Relaxed structures: P4/nmm BaHI(001) on Pnma ScAlO3(100)

3 cells of BaHI(001) on 2 of ScAlO3(100), with [100] along [001]; the film is strained by +4.5% and +1.6% in the plane and −2.8% along its normal. The learned potential PET-MAD placed the film on the substrate, for up to three pairs of terminations. DFT then relaxed up to 6 Å on each side of the interface, with the rest of the substrate held and the rest of the film rigid, and the same atoms of each slab alone.

The interface (28 Al, 18 Ba, 18 H, 18 I, 84 O and 28 Sc atoms), relaxed in r2SCAN+rVV10:
194
Lattice="4.9255 0 0 0 14.3663 0 0 0 53.76" pbc="T T F"
O 3.264 0.16 7.221
O 3.263 3.433 7.22
O 3.264 7.343 7.221
O 3.263 10.616 7.22
O 0.538 1.796 7.752
Sc 2.614 5.389 7.82
O 0.538 8.979 7.752
Sc 2.614 12.572 7.82
O 4.576 5.387 8.144
O 4.576 12.57 8.144
Al 4.822 0.117 8.172
Sc 2.485 1.797 8.223
Al 4.822 3.475 8.171
Al 4.822 7.3 8.172
Sc 2.485 8.98 8.223
Al 4.822 10.658 8.171
O 1.48 4.022 9.057
O 1.48 6.753 9.058
O 1.48 11.205 9.057
O 1.48 13.936 9.058
O 4.004 0.423 9.74
O 4.003 3.168 9.739
O 4.004 7.606 9.74
O 4.003 10.351 9.739
Sc 0.152 5.387 10.307
Sc 0.152 12.57 10.307
O 1.853 1.795 10.405
O 1.853 8.978 10.405
Al 2.45 0.029 10.66
Al 2.449 3.563 10.66
Al 2.45 7.212 10.66
Al 2.449 10.746 10.66
O 3.044 5.386 10.834
O 3.044 12.57 10.834
Sc 4.826 1.796 11.068
Sc 4.826 8.979 11.068
O 0.958 4.037 11.703
O 0.96 6.739 11.704
O 0.958 11.22 11.703
O 0.96 13.922 11.704
O 3.404 0.435 12.268
O 3.404 3.157 12.268
O 3.404 7.618 12.268
O 3.404 10.34 12.268
Sc 2.359 5.387 12.921
Sc 2.359 12.57 12.921
O 0.585 1.796 13.062
O 0.585 8.979 13.062
Al 0 0 13.287
Al 0 3.592 13.287
Al 0 7.183 13.287
Al 0 10.775 13.287
O 4.34 5.387 13.511
O 4.34 12.57 13.511
Sc 2.567 1.796 13.651
Sc 2.567 8.979 13.651
O 1.522 4.026 14.304
O 1.522 6.749 14.304
O 1.522 11.209 14.304
O 1.522 13.932 14.304
O 3.984 0.435 14.88
O 3.984 3.157 14.88
O 3.984 7.618 14.88
O 3.984 10.34 14.88
Sc 0.104 5.387 15.533
Sc 0.104 12.57 15.533
O 1.878 1.796 15.673
O 1.878 8.979 15.673
Al 2.463 0 15.898
Al 2.463 3.592 15.898
Al 2.463 7.183 15.898
Al 2.463 10.775 15.898
O 3.048 5.387 16.123
O 3.048 12.57 16.123
Sc 4.822 1.796 16.263
Sc 4.822 8.979 16.263
O 0.941 4.026 16.916
O 0.941 6.749 16.916
O 0.941 11.209 16.916
O 0.941 13.932 16.916
O 3.404 0.435 17.492
O 3.404 3.157 17.492
O 3.404 7.618 17.492
O 3.404 10.34 17.492
Sc 2.359 5.387 18.145
Sc 2.359 12.57 18.145
O 0.585 1.796 18.285
O 0.585 8.979 18.285
Al 0 0 18.51
Al 0 3.592 18.51
Al 0 7.183 18.51
Al 0 10.775 18.51
O 4.34 5.387 18.735
O 4.34 12.57 18.735
Sc 2.567 1.796 18.875
Sc 2.567 8.979 18.875
O 1.522 4.026 19.528
O 1.522 6.749 19.528
O 1.522 11.209 19.528
O 1.522 13.932 19.528
O 3.973 0.437 20.1
O 3.975 3.15 20.109
O 3.975 7.624 20.109
O 3.973 10.337 20.1
Sc 0.102 5.387 20.739
Sc 0.093 12.571 20.721
O 1.887 1.791 20.939
O 1.887 8.983 20.939
Al 2.481 3.619 21.147
Al 2.481 7.155 21.147
Al 2.464 10.795 21.129
Al 2.464 14.346 21.129
O 3.07 5.387 21.407
O 3.06 12.57 21.364
Sc 4.802 1.784 21.484
Sc 4.802 8.99 21.484
O 0.938 4.007 22.066
O 0.938 6.767 22.066
O 0.909 11.215 22.072
O 0.909 13.926 22.072
O 3.4 0.411 22.756
O 3.431 3.141 22.78
O 3.43 7.633 22.78
O 3.401 10.363 22.756
O 0.432 1.765 23.539
O 0.432 9.009 23.538
Sc 2.381 12.57 23.451
Al 0.1 3.68 23.617
Sc 2.425 5.387 23.614
Al 0.1 7.094 23.617
Al 0.045 10.896 23.649
Al 0.045 14.244 23.65
O 4.404 5.387 23.919
Sc 2.349 1.768 24.031
Sc 2.349 9.007 24.031
O 4.297 12.57 24.066
O 1.561 11.07 24.629
O 1.561 14.069 24.629
O 1.6 3.732 24.65
O 1.599 7.042 24.652
I 3.874 1.06 26.449
I 3.875 9.703 26.449
I 3.847 5.375 26.95
Ba 1.342 12.565 27.001
Ba 1.387 3.141 27.907
Ba 1.387 7.613 27.897
H 3.82 12.562 28.556
H 1.346 0.561 28.834
H 1.346 10.192 28.832
H 3.836 7.826 29.148
H 3.836 2.927 29.153
H 1.369 5.379 29.238
Ba 3.821 0.506 30.215
Ba 3.82 10.247 30.212
Ba 3.832 5.378 30.458
I 1.363 2.982 31.564
I 1.363 7.771 31.564
I 1.363 12.56 31.564
I 3.826 0.588 33.986
I 3.826 5.376 33.986
I 3.826 10.165 33.986
Ba 1.363 2.982 35.234
Ba 1.363 7.77 35.234
Ba 1.363 12.559 35.234
H 1.363 0.587 36.513
H 3.825 2.981 36.523
H 1.363 5.376 36.513
H 3.825 7.77 36.523
H 1.363 10.165 36.513
H 3.825 12.559 36.523
Ba 3.826 0.587 37.802
Ba 3.826 5.376 37.802
Ba 3.826 10.165 37.802
I 1.363 2.982 39.051
I 1.363 7.771 39.051
I 1.363 12.56 39.051
I 3.826 0.588 41.473
I 3.826 5.376 41.473
I 3.826 10.165 41.473
Ba 1.356 2.983 42.698
Ba 1.356 7.772 42.698
Ba 1.356 12.56 42.698
H 1.354 0.584 43.958
H 3.826 2.981 43.969
H 1.354 5.373 43.958
H 3.826 7.77 43.969
H 1.354 10.162 43.958
H 3.826 12.559 43.969
Ba 3.826 0.588 45.206
Ba 3.826 5.376 45.206
Ba 3.826 10.165 45.206
I 1.363 2.982 46.554
I 1.363 7.771 46.554
I 1.363 12.559 46.554

The strained slab of P4/nmm BaHI(001) alone (18 Ba, 18 H and 18 I atoms), relaxed in r2SCAN+rVV10:
54
Lattice="4.9255 0 0 0 14.3663 0 0 0 33.6" pbc="T T F"
I 3.813 0.583 6.768
I 3.812 5.371 6.772
I 3.813 10.16 6.768
Ba 1.351 2.977 8.089
Ba 1.351 7.768 8.089
Ba 1.351 12.556 8.087
H 1.351 0.582 9.332
H 3.813 2.975 9.342
H 1.35 5.372 9.331
H 3.813 7.767 9.343
H 1.351 10.161 9.331
H 3.813 12.554 9.343
Ba 3.814 0.583 10.588
Ba 3.814 5.372 10.584
Ba 3.814 10.161 10.588
I 1.353 2.977 11.837
I 1.353 7.765 11.837
I 1.353 12.554 11.837
I 3.816 0.582 14.26
I 3.816 5.371 14.26
I 3.816 10.16 14.26
Ba 1.353 2.976 15.508
Ba 1.353 7.765 15.508
Ba 1.353 12.553 15.508
H 1.352 0.582 16.787
H 3.815 2.976 16.797
H 1.352 5.371 16.787
H 3.815 7.765 16.797
H 1.352 10.159 16.787
H 3.815 12.553 16.797
Ba 3.816 0.582 18.075
Ba 3.816 5.37 18.075
Ba 3.816 10.159 18.075
I 1.353 2.977 19.324
I 1.353 7.765 19.324
I 1.353 12.554 19.324
I 3.816 0.582 21.747
I 3.816 5.371 21.747
I 3.816 10.16 21.747
Ba 1.345 2.977 22.971
Ba 1.345 7.766 22.971
Ba 1.345 12.555 22.971
H 1.344 0.579 24.232
H 3.815 2.975 24.242
H 1.344 5.368 24.232
H 3.815 7.764 24.242
H 1.344 10.156 24.232
H 3.815 12.553 24.242
Ba 3.815 0.582 25.479
Ba 3.815 5.371 25.479
Ba 3.815 10.159 25.479
I 1.353 2.976 26.827
I 1.353 7.765 26.827
I 1.353 12.554 26.827
